Relaxed surfaces of Ga2In2AsP3 (C2)

Miller indices refer to the conventional cell with roughly a = 12.8 Å, b = 5.7 Å, c = 5.7 Å, beta = 116.8°. A slab's termination, or an adsorbate's site, needn't be the most stable one. Unless it was free, the lattice is the bulk crystal's, which may come from another functional.

A (11-1) slab (3 As, 6 Ga, 6 In and 9 P atoms), relaxed in r2SCAN with the first 8 atoms held:
24
Lattice="6.9809 0 0 -2.2772 6.6184 0 0 0 24.7074" pbc="T T F"
As 2.887 4.038 11.23
Ga 2.928 1.592 11.346
In -1.656 4.98 11.346
P 0.662 0.907 11.449
P 4.156 0.903 13.262
Ga 6.407 1.663 13.324
In 1.786 4.967 13.414
P -0.598 4.036 13.478
As 0.411 0.817 6.915
P 2.905 4.333 7.191
In 2.645 1.879 7.702
Ga 4.987 5.187 7.758
P -0.458 4.202 9.208
Ga 1.801 4.97 9.192
In -0.537 1.634 9.273
P 4.06 0.718 9.442
As 0.575 0.705 15.27
In 3.001 1.643 15.458
P 3.037 4.194 15.529
Ga -1.662 4.88 15.461
Ga 1.509 5.21 16.969
In 6.109 1.864 17.081
P -0.589 4.338 17.508
P 3.926 0.785 17.705

A (30-1) slab (6 As, 12 Ga, 12 In and 18 P atoms), relaxed in r2SCAN:
48
Lattice="5.7408 0 0 0 16.1994 0 0 0 24.639" pbc="T T F"
P 1.421 12.283 6.991
As 1.342 16.197 6.954
P 1.671 8.126 7.095
P 1.549 3.868 7.204
In 0.374 6.043 7.669
In 0.295 10.141 7.696
Ga 0.301 14.169 7.746
Ga 0.268 2.015 7.76
P 4.222 2.095 9.238
Ga 2.77 3.978 9.226
Ga 2.721 8.13 9.217
In 2.801 12.147 9.161
In 2.792 16.179 9.183
As 4.063 6.063 9.268
P 4.352 14.166 9.348
P 4.181 10.004 9.42
P 1.345 8.168 11.189
In 5.702 1.984 11.343
P 1.518 4.013 11.274
Ga 5.618 10.048 11.348
As 1.198 12.118 11.269
P 1.365 16.045 11.349
In 5.676 6.025 11.366
Ga 5.618 14.186 11.372
Ga 2.748 4.035 13.291
In 2.806 8.058 13.273
In 2.831 12.1 13.296
P 4.236 14.238 13.29
Ga 2.748 16.096 13.267
As 4.069 1.965 13.37
P 4.388 10.07 13.365
P 4.215 5.915 13.45
P 1.31 4.079 15.219
P 1.481 16.116 15.291
Ga 5.591 5.953 15.422
As 1.193 8.021 15.37
Ga 5.641 10.105 15.413
P 1.352 11.988 15.401
In 5.671 1.936 15.478
In 5.663 14.103 15.456
In 3.165 3.942 16.943
Ga 3.138 12.068 16.879
Ga 3.172 16.114 16.893
In 3.244 8.04 16.97
P 4.419 10.215 17.435
P 4.541 5.957 17.544
P 4.292 1.801 17.648
As 4.212 14.085 17.685

A (11-1) slab (3 As, 6 Ga, 6 In and 9 P atoms), relaxed in r2SCAN with the first 8 atoms held:
24
Lattice="6.9809 0 0 -2.2772 6.6184 0 0 0 24.7065" pbc="T T F"
P 4.156 0.903 11.23
Ga 6.407 1.663 11.291
P -0.598 4.036 11.445
In 1.786 4.967 11.382
As 0.543 0.721 13.257
In 2.981 1.664 13.373
Ga 5.289 4.894 13.374
P 3.023 4.209 13.477
P -0.593 4.294 7
P 3.866 0.819 7.198
In 6.117 1.88 7.679
Ga 1.424 5.172 7.69
As 2.914 4.026 9.194
Ga 2.953 1.568 9.258
In -1.629 4.97 9.262
P 0.682 0.89 9.419
P -0.436 4.18 15.265
Ga 1.824 4.931 15.43
P 4.065 0.707 15.498
In -0.532 1.641 15.513
Ga 2.604 1.784 16.956
In 5.024 5.18 17.014
As 2.717 4.116 17.596
P 0.597 0.952 17.72

A (101) slab (6 As, 12 Ga, 12 In and 18 P atoms), relaxed in r2SCAN:
48
Lattice="5.7408 0 0 0 16.136 0 0 0 24.679" pbc="T T F"
As 1.181 4.078 7
P 1.419 16.021 6.982
P 1.537 12.11 7.057
P 1.341 8.296 7.214
In 2.609 2.003 7.654
In 2.572 6.16 7.717
Ga 2.513 14.11 7.699
Ga 2.576 10.173 7.8
In 0.134 0.081 9.204
Ga 0.103 4.106 9.23
Ga 0.049 8.125 9.187
In 0.125 12.101 9.198
P 4.547 6.107 9.3
P 4.381 10.034 9.256
As 4.263 14.159 9.349
P 4.429 2.187 9.41
P 1.529 4.006 11.171
P 1.673 0.074 11.276
Ga 2.944 2.086 11.297
As 1.348 8.133 11.302
In 3.013 6.097 11.372
In 2.973 10.192 11.411
P 1.501 12.287 11.389
Ga 2.925 14.196 11.42
In 0.103 0.057 13.268
In 0.143 4.152 13.307
Ga 0.055 12.19 13.259
P 4.372 14.099 13.29
As 4.219 2.117 13.377
Ga 0.073 8.163 13.382
P 4.544 10.176 13.403
P 4.399 6.244 13.508
P 1.559 8.063 15.269
As 1.392 12.227 15.33
P 1.51 0.216 15.423
P 1.677 4.143 15.379
Ga 2.974 6.143 15.449
Ga 2.919 2.125 15.492
In 3.004 10.169 15.475
In 2.996 14.285 15.481
Ga 5.446 0.076 16.879
In 5.442 4.09 16.962
In 5.479 8.247 17.025
Ga 5.383 12.276 16.98
P 4.211 1.954 17.465
P 4.408 14.276 17.622
As 4.051 6.172 17.679
P 4.29 10.365 17.697

A (210) slab (6 As, 12 Ga, 12 In and 18 P atoms), relaxed in r2SCAN with the first 16 atoms held:
48
Lattice="5.7419 0 0 0.0447 16.1661 0 0 0 24.6619" pbc="T T F"
As 0.045 11.18 11.211
Ga 1.415 0.966 11.281
P 5.623 7.028 11.321
In 1.502 9.011 11.333
Ga 1.523 13.13 11.321
P 0.208 15.111 11.321
P 0.022 2.877 11.43
In 1.436 4.995 11.359
As 2.893 1.058 13.232
Ga 4.371 3.009 13.342
P 3.057 4.989 13.342
Ga 4.309 7.01 13.302
P 2.774 13.073 13.342
In 4.33 11.039 13.38
In 4.395 15.055 13.354
P 2.916 8.921 13.45
As 5.671 15.315 6.903
P 0.024 3.019 7.1
P 5.493 11.077 7.114
P 5.569 6.926 7.199
Ga 1.096 1.069 7.728
Ga 1.019 5.013 7.736
In 1.1 9.032 7.709
In 1.099 13.125 7.68
As 2.915 5.144 9.199
Ga 4.349 11.082 9.193
In 4.394 15.117 9.243
P 2.774 0.975 9.332
In 4.366 2.972 9.257
Ga 4.398 7.1 9.251
P 3.076 9.071 9.292
P 2.953 13.005 9.403
P 5.667 2.946 15.333
As 0.082 7.095 15.261
In 1.544 4.922 15.442
Ga 1.554 9.063 15.425
P 0.226 11.045 15.369
Ga 1.504 13.053 15.394
In 1.463 0.912 15.462
P 0.087 14.964 15.459
Ga 3.962 2.911 16.914
Ga 4.013 15.129 16.895
In 3.916 6.93 17.024
In 4.026 11.038 16.992
P 2.62 9.019 17.542
P 2.945 0.934 17.563
As 2.709 13.208 17.552
P 2.811 4.767 17.678
